Relaxed structures: CaPt5Sb

One point defect at a time was put into CaPt5Sb: Ca vacancy (18-fold site); Pt vacancy (12-fold site); Ca-on-Pt antisite (12-fold site). The perfect cell has 42 atoms. Its lattice was held, and the atoms relaxed.

CaPt5Sb (P-1), relaxed in PBEsol:
{"group": "P-1", "cell": {"a": 5.325, "b": 5.325, "c": 10.703, "alpha": 75.59, "beta": 75.59, "gamma": 60.0}, "sites": [["Ca", "1a", 0, 0, 0], ["Ca", "1h", 0.5, 0.5, 0.5], ["Pt", "2i", 0.0235, 0.574, 0.2813], ["Pt", "2i", 0.1217, 0.0203, 0.2837], ["Pt", "2i", 0.1654, 0.1695, 0.5019], ["Pt", "2i", 0.3139, 0.3053, 0.0644], ["Pt", "2i", 0.4242, 0.8802, 0.7174], ["Sb", "2i", 0.3939, 0.3947, 0.8177]]}

CaPt5Sb (P-1), relaxed in r2SCAN:
{"group": "P-1", "cell": {"a": 5.365, "b": 5.365, "c": 10.743, "alpha": 75.54, "beta": 75.54, "gamma": 60.0}, "sites": [["Ca", "1a", 0, 0, 0], ["Ca", "1h", 0.5, 0.5, 0.5], ["Pt", "2i", 0.0179, 0.583, 0.283], ["Pt", "2i", 0.1296, 0.0288, 0.2755], ["Pt", "2i", 0.155, 0.1606, 0.5021], ["Pt", "2i", 0.3347, 0.3268, 0.0635], ["Pt", "2i", 0.4249, 0.8666, 0.7129], ["Sb", "2i", 0.3895, 0.3905, 0.8183]]}

A neutral Ca vacancy (18-fold site) in CaPt5Sb (P-1), 42-atom cell, relaxed in PBEsol:
{"group": "P-1", "cell": {"a": 9.224, "b": 9.224, "c": 10.703, "alpha": 81.74, "beta": 73.3, "gamma": 60.0}, "sites": [["Ca", "1f", 0.5, 0, 0.5], ["Ca", "2i", 0.1651, 0.6666, 0.5002], ["Ca", "2i", 0.3346, 0.3322, 0.9995], ["Pt", "2i", 0.0221, 0.3593, 0.9324], ["Pt", "2i", 0.0899, 0.5124, 0.2882], ["Pt", "2i", 0.0904, 0.9717, 0.2783], ["Pt", "2i", 0.1193, 0.1542, 0.7243], ["Pt", "2i", 0.1641, 0.9978, 0.5064], ["Pt", "2i", 0.1707, 0.3279, 0.5016], ["Pt", "2i", 0.2046, 0.1847, 0.288], ["Pt", "2i", 0.2441, 0.3774, 0.7138], ["Pt", "2i", 0.2458, 0.8177, 0.7247], ["Pt", "2i", 0.3355, 0.9995, 0.0678], ["Pt", "2i", 0.3795, 0.6408, 0.9334], ["Pt", "2i", 0.4189, 0.2997, 0.2856], ["Pt", "2i", 0.4281, 0.853, 0.2877], ["Pt", "2i", 0.4737, 0.4747, 0.714], ["Pt", "2i", 0.4964, 0.6679, 0.5003], ["Sb", "2i", 0.0537, 0.6795, 0.8232], ["Sb", "2i", 0.2598, 0.6753, 0.1777], ["Sb", "2i", 0.3841, 0.9967, 0.823]]}

A neutral Ca vacancy (18-fold site) in CaPt5Sb (P-1), 42-atom cell, relaxed in r2SCAN:
{"group": "P-1", "cell": {"a": 9.292, "b": 9.292, "c": 10.743, "alpha": 73.24, "beta": 81.71, "gamma": 60.0}, "sites": [["Ca", "1g", 0, 0.5, 0.5], ["Ca", "2i", 0.332, 0.3333, 0.0003], ["Ca", "2i", 0.3335, 0.8309, 0.5003], ["Pt", "2i", 0.0012, 0.3385, 0.0665], ["Pt", "2i", 0.0035, 0.1596, 0.5078], ["Pt", "2i", 0.0297, 0.0628, 0.2758], ["Pt", "2i", 0.1449, 0.2857, 0.2876], ["Pt", "2i", 0.1539, 0.7263, 0.2732], ["Pt", "2i", 0.1835, 0.0609, 0.7278], ["Pt", "2i", 0.1859, 0.612, 0.7123], ["Pt", "2i", 0.2971, 0.2828, 0.7145], ["Pt", "2i", 0.3255, 0.5024, 0.4981], ["Pt", "2i", 0.3311, 0.163, 0.5004], ["Pt", "2i", 0.3624, 0.6144, 0.0669], ["Pt", "2i", 0.3634, 0.0189, 0.9346], ["Pt", "2i", 0.3824, 0.3748, 0.2868], ["Pt", "2i", 0.4718, 0.0494, 0.286], ["Pt", "2i", 0.4867, 0.6044, 0.2889], ["Sb", "2i", 0.0044, 0.3793, 0.8227], ["Sb", "2i", 0.3192, 0.7333, 0.8234], ["Sb", "2i", 0.3242, 0.9334, 0.1779]]}

A neutral Pt vacancy (12-fold site) in CaPt5Sb (P-1), 42-atom cell, relaxed in PBEsol:
41
Lattice="7.9882 -4.612 0 7.9882 4.612 0 -2.6627 1.5373 10.2516" pbc="T T T"
Ca 7.996 -4.59 0.019
Ca 5.314 -0.003 0.018
Ca 10.667 -0.008 0.033
Pt 8.148 1.54 0.647
Pt 10.539 -2.937 0.663
Pt 13.245 1.359 0.653
Sb 7.984 -1.538 1.866
Sb 5.378 3.062 1.878
Sb 10.604 3.067 1.877
Pt 5.057 -1.546 2.803
Pt 6.752 0.571 2.793
Pt 4.103 0.985 2.829
Pt 6.803 -3.622 2.911
Pt 1.463 0.544 2.936
Pt 7.778 3.08 2.893
Pt 10.363 -1.543 2.985
Pt 12.118 0.49 2.974
Pt 9.453 0.961 2.95
Pt 5.258 -0.031 5.045
Pt 5.332 -3.019 5.132
Ca 7.977 -1.407 5.118
Pt 0.013 0.055 5.123
Ca 5.434 3.022 5.106
Ca 10.541 3.007 5.118
Pt 10.682 -0.044 5.154
Pt 2.676 1.522 5.217
Pt 6.564 0.987 7.211
Pt 5.622 -1.538 7.333
Pt 9.174 0.582 7.293
Pt 11.854 1.047 7.33
Pt 8.217 3.046 7.262
Pt 6.491 5.145 7.322
Pt 3.888 0.557 7.43
Pt 1.205 0.971 7.468
Pt 2.909 3.087 7.46
Sb 8.029 -1.496 8.38
Sb 5.357 3.005 8.358
Sb 10.587 3.102 8.37
Pt 5.514 -0.023 9.59
Pt 10.674 0.193 9.61
Pt 7.8 4.49 9.604

A neutral Pt vacancy (12-fold site) in CaPt5Sb (P-1), 42-atom cell, relaxed in r2SCAN:
41
Lattice="8.0474 -4.6462 0 8.0474 4.6462 0 -2.6825 1.5487 10.2863" pbc="T T T"
Ca 8.052 -4.62 0.025
Ca 5.353 -0.004 0.012
Ca 10.749 -0.002 0.028
Pt 13.368 1.316 0.647
Pt 8.236 1.578 0.628
Pt 10.571 -2.945 0.657
Sb 8.04 -1.555 1.881
Sb 5.434 3.072 1.886
Sb 10.682 3.104 1.886
Pt 5.085 -1.565 2.772
Pt 6.812 0.566 2.76
Pt 4.14 1.003 2.805
Pt 6.873 -3.632 2.941
Pt 9.547 0.985 2.941
Pt 7.827 3.103 2.901
Pt 10.416 -1.559 2.998
Pt 1.49 0.529 2.966
Pt 12.226 0.46 2.979
Pt 5.298 -0.024 5.04
Pt 5.354 -3.021 5.139
Ca 8.034 -1.422 5.139
Ca 5.475 3.045 5.119
Ca 10.619 3.03 5.139
Pt 0.026 0.042 5.154
Pt 10.752 -0.045 5.167
Pt 2.704 1.533 5.259
Pt 6.602 1.007 7.242
Pt 5.689 -1.549 7.345
Pt 9.228 0.572 7.331
Pt 11.923 1.086 7.341
Pt 8.292 3.067 7.315
Pt 6.512 5.159 7.325
Pt 3.909 0.546 7.486
Pt 1.196 0.994 7.529
Pt 2.946 3.117 7.509
Sb 8.087 -1.498 8.408
Sb 5.4 3.02 8.375
Sb 10.658 3.127 8.401
Pt 5.571 -0.069 9.638
Pt 10.789 0.226 9.654
Pt 7.789 4.551 9.651

A neutral Ca-on-Pt antisite (12-fold site) in CaPt5Sb (P-1), 42-atom cell, relaxed in PBEsol:
42
Lattice="7.9882 -4.612 0 7.9882 4.612 0 -2.6627 1.5373 10.2516" pbc="T T T"
Ca 10.674 -0.016 0.021
Pt 7.947 1.655 0.55
Pt 5.494 -3.033 0.667
Pt 2.595 1.411 0.674
Sb 2.705 -1.518 1.899
Sb 7.99 -1.536 1.909
Sb 5.294 3.057 1.87
Pt 6.743 0.586 2.732
Pt 9.448 0.953 2.682
Pt 12.101 0.57 2.829
Pt 7.743 3.114 2.783
Pt 5.104 -1.507 2.93
Pt 10.414 -1.536 2.859
Pt 4.126 0.979 2.932
Pt 6.816 -3.626 2.978
Pt 1.46 0.526 2.97
Ca 2.877 -1.41 5.149
Pt 5.481 0.116 5.124
Pt 10.502 0.076 5.068
Ca 8.008 1.526 5.115
Pt 13.277 1.536 5.11
Ca 5.124 3.198 5.075
Pt 8.029 4.423 5.148
Ca 7.976 -1.778 5.162
Pt 2.646 1.539 5.154
Pt 5.564 -1.558 7.313
Pt 11.855 0.988 7.298
Pt 2.921 3.072 7.311
Pt 6.517 5.171 7.275
Pt 3.853 0.544 7.353
Pt 1.201 1.007 7.384
Pt 9.219 0.554 7.524
Pt 6.542 0.934 7.528
Pt 8.222 3.082 7.547
Sb 5.357 3.082 8.292
Sb 7.94 -1.518 8.4
Sb 10.661 3.036 8.395
Pt -0.132 0.219 9.646
Pt 2.893 4.499 9.622
Pt 5.144 -0.141 9.653
Ca 2.641 1.532 10.235
Ca 13.288 1.551 10.242

A neutral Ca-on-Pt antisite (12-fold site) in CaPt5Sb (P-1), 42-atom cell, relaxed in r2SCAN:
42
Lattice="8.0474 -4.6462 0 8.0474 4.6462 0 -2.6825 1.5487 10.2863" pbc="T T T"
Ca 10.757 -0.026 0.024
Pt 7.984 1.677 0.546
Pt 5.554 -3.033 0.651
Pt 2.636 1.356 0.663
Sb 2.731 -1.536 1.914
Sb 8.048 -1.539 1.915
Sb 5.334 3.071 1.884
Pt 6.805 0.576 2.749
Pt 9.526 0.969 2.667
Pt 10.484 -1.552 2.814
Pt 12.203 0.564 2.803
Pt 7.782 3.138 2.794
Pt 5.126 -1.515 2.944
Pt 6.883 -3.632 2.978
Pt 1.487 0.506 2.978
Pt 4.173 1.005 2.961
Pt 10.559 0.069 5.068
Pt 13.373 1.534 5.122
Ca 5.151 3.226 5.09
Ca 8.022 -1.803 5.173
Ca 2.92 -1.406 5.161
Pt 5.554 0.132 5.154
Ca 8.079 1.538 5.15
Pt 2.65 1.572 5.165
Pt 8.095 4.435 5.168
Pt 5.615 -1.574 7.345
Pt 11.931 1.009 7.322
Pt 2.97 3.097 7.335
Pt 6.554 5.196 7.304
Pt 3.861 0.528 7.361
Pt 1.194 1.043 7.403
Pt 9.287 0.546 7.584
Pt 6.579 0.94 7.598
Pt 8.288 3.112 7.609
Sb 5.408 3.107 8.318
Sb 7.986 -1.522 8.424
Sb 10.738 3.052 8.412
Pt 5.097 -0.13 9.699
Pt -0.113 0.262 9.695
Pt 2.944 4.504 9.67
Ca 5.339 -3.076 10.269
Ca 2.653 1.553 10.273
